Relaxed crystal structures

Ca2V3O8 (C2/m), relaxed in r2SCAN+U:
{"group": "C2/m", "cell": {"a": 11.136, "b": 6.189, "c": 4.872, "beta": 111.26}, "sites": [["Ca", "4i", 0.2758, 0, 0.8403], ["V", "2a", 0, 0, 0], ["V", "4h", 0, 0.2707, 0.5], ["O", "4i", 0.0996, 0, 0.3934], ["O", "4i", 0.3975, 0, 0.5455], ["O", "8j", 0.1039, 0.2183, 0.8866]]}

TiV2O4 (Cmmm), relaxed in r2SCAN+U:
{"group": "Cmmm", "cell": {"a": 6.101, "b": 8.459, "c": 2.999}, "sites": [["Ti", "2a", 0, 0, 0], ["V", "4f", 0.25, 0.25, 0.5], ["O", "4h", 0.2133, 0, 0.5], ["O", "4i", 0, 0.2332, 0]]}

BaV8O16 (P-1), relaxed in r2SCAN+U:
{"group": "P-1", "cell": {"a": 6.013, "b": 7.064, "c": 7.16, "alpha": 87.21, "beta": 78.24, "gamma": 77.89}, "sites": [["Ba", "1a", 0, 0, 0], ["V", "2i", 0.0842, 0.5023, 0.1793], ["V", "2i", 0.1723, 0.8154, 0.5004], ["V", "2i", 0.3361, 0.1856, 0.4885], ["V", "2i", 0.4204, 0.488, 0.8208], ["O", "2i", 0.0228, 0.2958, 0.6354], ["O", "2i", 0.1454, 0.0408, 0.3585], ["O", "2i", 0.161, 0.6369, 0.7042], ["O", "2i", 0.1613, 0.3538, 0.9615], ["O", "2i", 0.3217, 0.6439, 0.0523], ["O", "2i", 0.3265, 0.3671, 0.301], ["O", "2i", 0.3481, 0.9556, 0.6388], ["O", "2i", 0.4794, 0.7011, 0.3797]]}
